Relaxed structures from a DFT study of one added water molecule (whole or as two hydroxyls) in amorphous In-Ga-Zn oxide (In:Ga:Zn = 10:1:1)

They can include metastable forms and reference structures, such as a clean host or a free molecule. Learned potentials proposed many of the starting structures, and made any amorphous part.

A periodic cell (Ga6H2In60O106Zn6), relaxed in r2SCAN:
180
Lattice="13.3139 0 0 0 13.3139 0 0 0 13.3139" pbc="T T T"
O 12.501 2.183 0.039
Zn 10.887 5.693 0.043
O 8.686 10.788 0.037
O 2.417 4.872 0.144
O 1.847 7.746 0.1
In 13.043 7.831 0.129
In 6.279 3.394 0.243
In 6.255 6.757 0.287
In 10.357 9.695 0.39
O 1.878 2.373 0.515
In 6.835 9.685 0.61
O 12.755 5.687 0.732
O 6.181 11.685 0.829
O 10.069 0.286 0.955
O 4.655 2.314 1.038
O 4.942 8.447 1.046
In 8.179 12.678 0.956
In 2.925 9.544 1.082
O 4.87 5.476 1.224
In 13.052 11.413 1.18
In 0.482 1.138 1.4
In 2.966 6.479 1.467
O 9.587 3.214 1.571
Ga 8.524 4.804 1.66
O 10.078 5.862 1.785
H 9.449 7.755 1.894
In 2.993 3.438 1.972
O 9.508 8.715 2.072
O 1.293 10.53 2.126
O 11.271 10.797 2.096
O 6.999 3.613 2.245
O 6.949 0.477 2.348
O 12.666 8.036 2.317
O 7.522 6.261 2.461
In 5.361 12.119 2.649
O 12.83 13.101 2.57
O 2.69 8.149 2.729
O 2.137 5.149 2.841
In 11.882 5.896 2.848
O 6.655 9.678 2.773
O 3.835 10.679 2.755
In 10.744 12.791 2.909
In 5.661 2.017 2.962
O 12.063 3.621 3.065
O 8.799 11.961 3.12
O 4.231 0.46 3.217
O 1.583 1.996 3.25
Ga 10.316 2.976 3.21
In 5.832 5.179 3.2
In 4.89 8.672 3.354
In 11.112 9.12 3.43
O 4.383 3.626 3.549
Ga 2.236 10.913 3.691
O 10.005 1.312 3.963
O 4.705 6.698 4.043
In 0.882 8.026 3.958
Ga 2.79 0.89 4.215
In 7.867 0.178 4.302
O 10.404 7.18 4.25
O 9.511 4.234 4.372
In 8.422 6.556 4.355
In 7.867 10.25 4.37
In 0.15 3.111 4.494
O 13.079 6.268 4.45
O 6.358 11.922 4.502
O 1.893 12.576 4.468
In 3.15 5.407 4.707
O 6.71 1.906 4.838
O 1.629 9.796 5.011
O 9.884 10.007 4.992
O 11.374 12.363 4.99
O 6.96 5.216 5.108
O 7.646 8.262 5.245
O 12.346 9.014 5.225
O 4.604 9.604 5.231
H 10.341 10.863 5.17
Zn 7.808 3.454 5.374
In 0.039 12.725 5.361
O 1.557 4.216 5.491
O 2.065 7.091 5.521
O 12.914 1.434 5.751
O 3.395 1.572 5.775
In 10.544 0.785 6.033
Ga 10.477 4.303 6.013
O 12.268 4.037 6.118
In 10.823 7.777 6.212
In 5.37 11.275 6.25
O 8.684 13.229 6.21
O 4.216 4.34 6.257
In 0.462 5.824 6.418
In 3.195 8.677 6.421
In 5.334 1.879 6.517
O 9.597 2.772 6.625
Zn 2.731 3.175 6.665
O 9.892 5.873 6.715
O 7.33 10.596 6.729
In 5.747 5.485 6.946
In 13.291 9.647 6.949
O 6.747 3.37 7.193
O 5.828 13.191 7.186
In 7.482 8.576 7.305
O 0.263 11.759 7.263
O 4.376 7.23 7.39
O 12.584 7.362 7.375
In 12.737 2.425 7.729
O 9.573 8.381 7.845
O 1.751 9.251 7.895
O 4.226 10.598 7.865
In 7.841 12.377 7.914
O 11.316 0.739 7.98
O 1.462 2.969 8.04
O 7.255 6.502 7.976
O 1.672 6.002 8.178
In 8.368 2.788 8.354
O 2.793 13.138 8.398
O 4.419 1.935 8.502
In 2.272 11.176 8.574
In 9.276 6.186 8.696
Zn 12.794 12.78 8.744
O 12.445 4.215 8.795
Ga 3.32 6.702 8.869
O 12.087 9.652 8.924
Zn 10.116 9.88 9.003
In 4.801 13.13 9.096
O 8.45 0.891 9.216
O 4.831 5.412 9.172
O 9.335 11.636 9.25
O 6.803 8.819 9.307
In 2.226 1.557 9.384
In 12.485 7.573 9.43
O 0.101 1.207 9.501
O 9.514 4.152 9.461
O 6.547 11.867 9.541
In 1.172 4.56 9.605
Zn 10.307 0.167 9.703
In 4.97 3.402 9.794
In 5.192 10.05 9.787
O 3.869 8.331 9.93
In 6.134 6.948 9.957
O 7.041 3.211 10.074
O 10.747 6.739 10.119
O 1.082 11.289 10.297
O 2.848 3.493 10.406
In 11.391 3.768 10.496
O 3.965 11.648 10.503
O 11.871 12.419 10.524
O 2.382 6.29 10.61
O 8.087 6.303 10.597
In 12.596 10.435 10.893
In 7.311 1.237 10.981
O 9.77 9.629 11.002
O 5.24 0.806 11.057
O 10.895 1.702 11.123
O 0.165 8.317 11.107
In 8.147 11.045 11.066
O 13.285 4.26 11.302
O 2.023 0.885 11.364
In 8.347 4.334 11.376
In 2.315 8.325 11.363
In 12.9 0.801 11.537
In 9.325 7.689 11.562
In 3.63 5.12 11.816
O 5.257 6.447 11.79
O 6.25 10.268 11.77
In 2.264 12.102 11.869
O 4.904 3.417 11.968
O 7.629 12.863 12.113
O 10.309 4.266 12.239
In 5.41 12.191 12.194
O 8.033 2.448 12.546
O 2.626 10.115 12.468
In 3.619 1.622 12.578
O 10.929 7.676 12.965
O 7.798 8.028 13.037
O 12.386 10.029 12.986
O 0.449 12.841 13.118
In 10.224 2.124 13.201
In 0.478 4.021 13.243
O 3.714 12.9 13.204
O 7.617 5.052 13.28

A periodic cell (Ga6H2In60O106Zn6), relaxed in HSE06:
180
Lattice="13.3139 0 0 0 13.3139 0 0 0 13.3139" pbc="T T T"
O 12.498 2.219 0.033
O 2.414 4.887 0.124
Zn 10.898 5.702 0.062
O 1.826 7.749 0.083
O 8.697 10.771 0.064
In 6.271 3.408 0.227
In 6.218 6.776 0.223
In 13.033 7.843 0.165
In 10.363 9.698 0.447
O 1.873 2.395 0.518
In 6.829 9.693 0.609
O 12.763 5.694 0.756
O 6.196 11.69 0.838
O 10.047 0.308 0.961
O 4.648 2.345 1.032
O 4.923 8.493 0.997
In 2.924 9.572 1.04
In 8.182 12.672 0.965
O 4.865 5.53 1.199
In 13.043 11.436 1.157
In 0.476 1.16 1.369
In 2.958 6.494 1.445
O 9.576 3.222 1.618
Ga 8.518 4.814 1.655
O 10.09 5.852 1.812
H 9.531 7.715 1.916
In 2.97 3.447 1.973
O 9.56 8.672 2.103
O 1.317 10.589 2.058
O 11.293 10.789 2.123
O 6.971 3.631 2.228
O 6.927 0.488 2.348
O 12.665 8.046 2.345
O 7.537 6.255 2.466
O 12.8 13.127 2.486
In 5.337 12.159 2.628
O 2.68 8.175 2.678
O 3.833 10.699 2.734
O 2.152 5.173 2.823
O 6.663 9.622 2.763
In 11.886 5.886 2.871
In 10.747 12.795 2.91
In 5.648 2.035 2.95
O 12.03 3.641 3.143
O 8.793 11.995 3.097
O 4.209 0.488 3.19
In 5.819 5.219 3.154
O 1.57 2.002 3.253
Ga 10.296 2.962 3.263
In 4.86 8.703 3.328
O 4.385 3.661 3.513
In 11.119 9.117 3.487
Ga 2.215 10.922 3.653
In 0.911 8.009 3.931
O 10.006 1.284 3.985
O 4.678 6.723 3.987
Ga 2.78 0.894 4.214
In 7.859 0.186 4.292
In 8.373 6.638 4.339
O 10.371 7.162 4.302
In 7.843 10.266 4.341
In 0.148 3.094 4.526
O 9.481 4.126 4.502
O 13.062 6.32 4.469
O 6.346 11.913 4.477
O 1.872 12.58 4.457
In 3.176 5.392 4.688
O 6.689 1.908 4.817
O 1.577 9.784 4.933
O 9.843 10.066 4.931
O 11.415 12.374 4.978
O 6.921 5.29 5.083
H 10.302 10.91 5.121
O 4.551 9.628 5.213
Zn 7.725 3.516 5.306
O 7.607 8.306 5.253
O 12.271 9.014 5.32
In 0.06 12.721 5.429
O 1.587 4.214 5.456
O 2.085 7.079 5.492
O 12.935 1.426 5.775
O 3.424 1.579 5.757
In 10.552 0.73 6.062
O 12.331 4.067 6.131
Ga 10.523 4.244 6.092
O 4.245 4.333 6.248
In 5.373 11.266 6.241
O 8.668 13.238 6.205
In 10.868 7.675 6.259
In 0.494 5.81 6.402
In 3.192 8.652 6.396
In 5.357 1.869 6.523
Zn 2.734 3.174 6.663
O 7.316 10.602 6.736
O 9.872 2.684 6.836
O 9.948 5.813 6.8
In 5.743 5.506 6.942
In 13.277 9.633 6.984
O 6.84 3.351 7.139
O 5.824 13.181 7.177
In 7.508 8.591 7.309
O 0.315 11.729 7.278
O 4.363 7.223 7.384
O 12.625 7.323 7.436
In 12.714 2.354 7.755
O 9.583 8.363 7.83
O 1.774 9.268 7.844
O 4.242 10.627 7.869
In 7.825 12.374 7.904
O 11.404 0.588 7.981
O 1.447 2.906 8.027
O 7.262 6.506 7.962
O 1.72 5.914 8.139
In 8.413 2.781 8.357
O 2.815 13.149 8.419
O 4.472 1.939 8.501
In 2.294 11.184 8.535
In 9.258 6.177 8.726
O 12.427 4.105 8.828
Zn 12.881 12.722 8.833
Ga 3.317 6.68 8.862
O 12.088 9.66 8.945
Zn 10.109 9.869 9.003
O 4.851 5.402 9.148
In 4.815 13.13 9.102
O 8.465 0.888 9.219
O 9.311 11.622 9.226
O 6.76 8.802 9.278
In 2.228 1.554 9.403
O 9.504 4.158 9.507
In 12.431 7.595 9.467
O 6.546 11.868 9.536
O 0.111 1.19 9.588
In 1.145 4.529 9.574
Zn 10.313 0.099 9.654
In 4.983 3.401 9.799
In 5.184 10.049 9.781
In 6.13 6.938 9.932
O 3.844 8.341 9.923
O 7.05 3.2 10.066
O 10.71 6.762 10.139
O 1.061 11.371 10.231
O 2.846 3.52 10.36
In 11.382 3.746 10.536
O 3.982 11.643 10.509
O 2.373 6.294 10.582
O 8.068 6.31 10.612
O 11.839 12.381 10.576
In 12.643 10.436 10.913
In 7.34 1.232 10.981
O 9.692 9.61 10.967
O 5.285 0.791 11.066
O 0.162 8.344 11.093
In 8.14 11.051 11.058
O 10.87 1.705 11.159
O 13.266 4.352 11.298
O 2.14 0.891 11.364
In 8.34 4.336 11.377
In 2.303 8.31 11.352
In 12.808 0.772 11.564
In 9.298 7.701 11.585
O 5.228 6.43 11.747
In 3.599 5.106 11.783
O 6.258 10.28 11.765
In 2.286 12.122 11.833
O 4.891 3.418 11.958
O 7.655 12.856 12.113
In 5.435 12.192 12.188
O 10.293 4.27 12.264
O 2.532 10.123 12.436
O 8.016 2.461 12.548
In 3.66 1.597 12.603
O 10.922 7.691 12.971
O 7.77 8.029 13.047
O 12.37 10.034 12.993
O 0.443 12.863 13.078
In 10.201 2.144 13.233
In 0.482 4.045 13.217
O 3.742 12.871 13.202
O 7.602 5.062 13.276

A periodic cell (Ga6H2In60O106Zn6), relaxed in r2SCAN:
180
Lattice="13.3139 0 0 0 13.3139 0 0 0 13.3139" pbc="T T T"
O 12.492 2.191 0.064
O 2.396 4.878 0.118
O 1.792 7.744 0.097
O 8.639 10.71 0.095
In 6.216 3.403 0.24
Zn 10.793 5.668 0.207
In 12.974 7.841 0.166
In 6.272 6.719 0.285
O 1.865 2.383 0.519
In 6.648 9.691 0.457
O 6.123 11.727 0.75
O 12.692 5.677 0.8
In 10.116 9.503 0.8
O 10.072 0.243 0.924
O 4.807 8.372 0.931
In 8.159 12.671 0.91
O 4.626 2.289 1.041
In 2.861 9.568 1.013
In 12.967 11.373 1.136
O 4.874 5.39 1.181
In 0.492 1.112 1.389
In 3.026 6.499 1.387
O 9.581 3.127 1.632
Ga 8.493 4.705 1.655
In 2.975 3.469 1.958
O 10.018 5.74 2
O 1.242 10.515 2.059
O 11.284 10.698 2.231
O 6.937 0.446 2.345
O 6.991 3.598 2.255
O 7.412 6.291 2.254
O 12.666 7.98 2.382
O 12.813 13.062 2.513
O 6.471 9.693 2.593
In 5.351 12.064 2.624
O 2.711 8.157 2.672
O 9.312 8.889 2.726
O 3.758 10.682 2.719
O 2.161 5.221 2.815
In 5.63 1.978 2.944
In 11.9 5.825 2.948
In 10.766 12.776 2.895
O 8.816 11.985 3.022
O 12.086 3.586 3.136
O 4.234 0.402 3.232
O 1.588 1.952 3.249
In 5.842 5.193 3.179
Ga 10.347 2.9 3.264
In 4.79 8.685 3.327
O 4.381 3.635 3.527
In 11.238 9.035 3.595
Ga 2.138 10.88 3.654
In 8.468 6.985 3.88
In 1.024 7.897 3.892
In 7.993 10.195 3.901
O 10.022 1.217 3.983
O 4.694 6.704 4
Ga 2.787 0.836 4.224
In 7.873 0.168 4.296
O 10.477 7.066 4.368
O 6.457 11.819 4.439
O 13.077 6.36 4.547
O 1.855 12.534 4.475
In 0.189 3.017 4.554
O 9.573 3.978 4.573
In 3.22 5.343 4.692
O 6.721 1.937 4.782
O 1.427 9.739 4.927
O 7.055 5.412 4.968
O 11.386 12.297 4.991
O 7.653 8.436 5.139
Zn 7.747 3.601 5.204
O 4.515 9.637 5.186
O 1.649 4.171 5.442
H 10.253 11.224 5.407
O 2.161 7.055 5.519
O 11.946 9.178 5.528
O 9.549 10.504 5.474
In 0.046 12.65 5.477
O 12.883 1.368 5.79
O 3.42 1.562 5.75
In 10.58 0.694 6.079
O 12.409 4.064 6.121
Ga 10.591 4.195 6.13
H 8.856 10.719 6.159
In 5.468 11.228 6.199
O 8.648 13.296 6.24
O 4.341 4.239 6.258
In 0.55 5.761 6.427
In 10.872 7.543 6.354
In 5.38 1.939 6.468
In 3.234 8.658 6.463
Zn 2.752 3.136 6.701
In 5.834 5.508 6.85
O 10.029 5.71 6.932
O 7.362 10.616 6.939
O 10.156 2.632 7.03
In 13.278 9.583 7.024
O 6.961 3.397 7.065
O 5.823 13.192 7.122
In 7.498 8.548 7.257
O 0.343 11.674 7.314
O 4.447 7.206 7.373
O 12.697 7.309 7.463
In 12.613 2.33 7.795
O 4.233 10.582 7.792
O 9.558 8.293 7.874
O 1.782 9.214 7.909
O 11.409 0.413 8
O 1.394 2.899 8
O 7.273 6.504 7.956
In 7.794 12.455 7.977
O 1.821 5.839 8.107
In 8.471 2.777 8.337
O 4.463 1.96 8.428
O 2.752 13.157 8.377
In 2.289 11.163 8.579
O 12.423 4.151 8.836
In 9.24 6.168 8.789
Ga 3.366 6.645 8.848
Zn 12.89 12.644 8.899
O 12.051 9.621 8.977
Zn 10.073 9.847 8.971
In 4.76 13.158 9.022
O 8.487 0.886 9.225
O 4.85 5.394 9.187
O 9.286 11.598 9.25
O 6.784 8.803 9.274
In 2.157 1.546 9.391
In 12.428 7.56 9.504
O 0.045 1.187 9.569
O 9.497 4.147 9.554
In 1.138 4.521 9.577
O 6.473 11.939 9.581
Zn 10.319 0.076 9.68
In 5.18 10.048 9.704
In 4.965 3.379 9.786
O 3.872 8.296 9.913
O 7.039 3.174 10.028
In 6.114 6.955 9.959
O 10.737 6.687 10.235
O 0.931 11.361 10.219
O 2.828 3.473 10.361
O 3.874 11.609 10.406
In 11.379 3.821 10.573
O 2.35 6.277 10.574
O 8.054 6.306 10.643
O 11.776 12.389 10.662
O 9.739 9.576 10.938
O 5.215 0.809 11.021
In 7.304 1.218 10.961
In 12.479 10.406 10.983
O 10.865 1.738 11.149
In 8.172 11.009 11.075
O 0.11 8.307 11.167
O 13.276 4.364 11.327
In 2.28 8.282 11.341
O 2.007 0.888 11.366
In 8.32 4.297 11.384
In 12.81 0.79 11.583
In 9.314 7.689 11.624
O 6.211 10.27 11.703
In 3.603 5.103 11.776
O 5.25 6.414 11.795
In 2.195 12.101 11.809
O 4.862 3.392 11.954
In 5.376 12.206 12.095
O 7.654 12.83 12.079
O 10.274 4.273 12.328
O 2.523 10.108 12.389
In 3.592 1.6 12.576
O 7.98 2.417 12.558
O 7.786 8.053 13.076
O 12.244 9.951 13.059
O 0.419 12.817 13.102
O 3.676 12.86 13.136
In 10.198 2.104 13.215
O 10.784 7.659 13.185
In 0.443 4.037 13.262
O 7.617 5.003 13.268

A periodic cell (Ga6H2In60O106Zn6), relaxed in HSE06:
180
Lattice="13.3139 0 0 0 13.3139 0 0 0 13.3139" pbc="T T T"
O 12.503 2.204 0.065
O 2.405 4.878 0.115
O 1.776 7.744 0.093
O 8.629 10.691 0.135
In 6.238 3.382 0.232
Zn 10.815 5.675 0.197
In 12.967 7.861 0.175
In 6.254 6.712 0.267
O 1.874 2.389 0.534
In 6.644 9.682 0.47
O 12.709 5.692 0.788
In 10.109 9.505 0.826
O 6.127 11.712 0.782
O 10.046 0.249 0.937
O 4.792 8.402 0.904
In 8.157 12.649 0.928
O 4.641 2.299 1.041
In 2.873 9.576 0.995
In 12.962 11.385 1.104
O 4.869 5.433 1.189
In 0.492 1.123 1.373
In 3.015 6.505 1.382
O 9.582 3.132 1.642
Ga 8.495 4.712 1.655
In 2.984 3.474 1.958
O 10.039 5.729 1.981
O 1.272 10.575 1.988
O 6.981 3.601 2.243
O 11.298 10.694 2.218
O 7.437 6.272 2.277
O 6.929 0.436 2.362
O 12.657 7.99 2.381
O 12.791 13.072 2.454
O 6.478 9.627 2.605
In 5.33 12.084 2.633
O 2.699 8.168 2.651
O 9.33 8.897 2.748
O 3.756 10.686 2.733
O 2.184 5.222 2.809
In 5.639 1.986 2.949
In 10.762 12.782 2.897
In 11.893 5.836 2.951
O 8.818 11.985 3.036
O 4.228 0.423 3.225
O 12.074 3.612 3.167
In 5.84 5.203 3.172
O 1.575 1.964 3.26
Ga 10.34 2.912 3.279
In 4.765 8.697 3.332
O 4.392 3.642 3.509
In 11.247 9.035 3.602
Ga 2.105 10.904 3.616
In 8.458 6.989 3.901
In 1.031 7.905 3.879
In 7.985 10.184 3.89
O 10.029 1.223 3.984
O 4.686 6.714 3.975
Ga 2.783 0.852 4.222
In 7.86 0.146 4.303
O 10.466 7.061 4.376
O 6.439 11.797 4.437
O 13.088 6.378 4.531
O 1.836 12.554 4.457
In 0.185 3.04 4.562
O 9.565 3.979 4.59
In 3.22 5.36 4.686
O 6.712 1.914 4.793
O 1.32 9.773 4.842
O 7.03 5.401 4.974
O 11.393 12.333 4.987
Zn 7.735 3.592 5.219
O 7.669 8.434 5.159
O 4.489 9.626 5.205
O 1.641 4.197 5.439
H 10.205 11.244 5.41
O 2.163 7.077 5.511
O 11.886 9.194 5.546
O 9.512 10.531 5.467
In 0.043 12.678 5.474
O 3.44 1.569 5.745
O 12.901 1.39 5.792
In 10.566 0.71 6.079
O 12.408 4.078 6.133
Ga 10.59 4.192 6.145
O 4.32 4.285 6.245
H 8.824 10.721 6.158
In 5.475 11.197 6.212
O 8.648 13.284 6.235
In 0.551 5.785 6.419
In 10.856 7.542 6.359
In 5.39 1.888 6.486
In 3.263 8.622 6.495
Zn 2.759 3.151 6.68
In 5.837 5.491 6.855
O 10.105 2.632 7.013
O 10.047 5.709 6.956
In 13.267 9.607 6.979
O 7.36 10.6 6.951
O 6.942 3.371 7.079
O 5.824 13.157 7.135
In 7.507 8.536 7.272
O 0.339 11.69 7.293
O 4.437 7.175 7.401
O 12.686 7.325 7.455
In 12.655 2.314 7.793
O 1.774 9.26 7.829
O 4.244 10.577 7.813
O 9.553 8.294 7.874
O 11.431 0.451 7.988
O 1.421 2.876 8.004
O 7.283 6.482 7.954
In 7.797 12.447 7.972
O 1.786 5.849 8.128
O 4.513 1.935 8.45
In 8.462 2.784 8.353
O 2.789 13.151 8.397
In 2.299 11.172 8.541
In 9.251 6.164 8.802
O 12.431 4.087 8.858
Ga 3.356 6.62 8.876
Zn 12.905 12.652 8.89
O 12.057 9.646 8.983
Zn 10.077 9.851 8.986
In 4.788 13.136 9.052
O 8.48 0.892 9.227
O 4.855 5.372 9.194
O 9.294 11.617 9.233
O 6.717 8.761 9.255
In 2.183 1.537 9.399
In 12.406 7.593 9.485
O 0.077 1.175 9.595
O 9.506 4.142 9.564
In 1.141 4.5 9.577
O 6.501 11.907 9.579
Zn 10.325 0.052 9.65
In 5.154 10.022 9.731
In 4.981 3.364 9.797
In 6.13 6.908 9.948
O 3.804 8.308 9.905
O 7.051 3.175 10.052
O 10.723 6.74 10.226
O 0.982 11.369 10.198
O 2.845 3.475 10.34
O 3.915 11.613 10.431
In 11.387 3.773 10.585
O 2.359 6.253 10.589
O 8.063 6.296 10.648
O 11.804 12.371 10.639
O 9.616 9.568 10.908
O 5.26 0.787 11.037
In 7.328 1.21 10.974
In 12.567 10.415 10.969
In 8.127 11.025 11.043
O 0.118 8.309 11.133
O 10.872 1.722 11.181
O 13.282 4.337 11.322
In 2.264 8.266 11.348
O 2.089 0.881 11.36
In 8.337 4.295 11.392
In 12.793 0.771 11.58
In 9.287 7.703 11.635
O 6.202 10.273 11.718
In 3.608 5.082 11.775
O 5.246 6.399 11.777
In 2.232 12.103 11.799
O 4.866 3.378 11.961
In 5.392 12.201 12.12
O 7.658 12.818 12.094
O 10.283 4.271 12.321
O 2.497 10.104 12.381
In 3.617 1.584 12.6
O 7.993 2.415 12.558
O 12.276 9.96 13.028
O 7.755 8.038 13.082
O 0.42 12.834 13.071
O 3.696 12.85 13.146
In 10.203 2.103 13.239
O 10.772 7.69 13.18
In 0.456 4.049 13.253
O 7.608 4.995 13.268
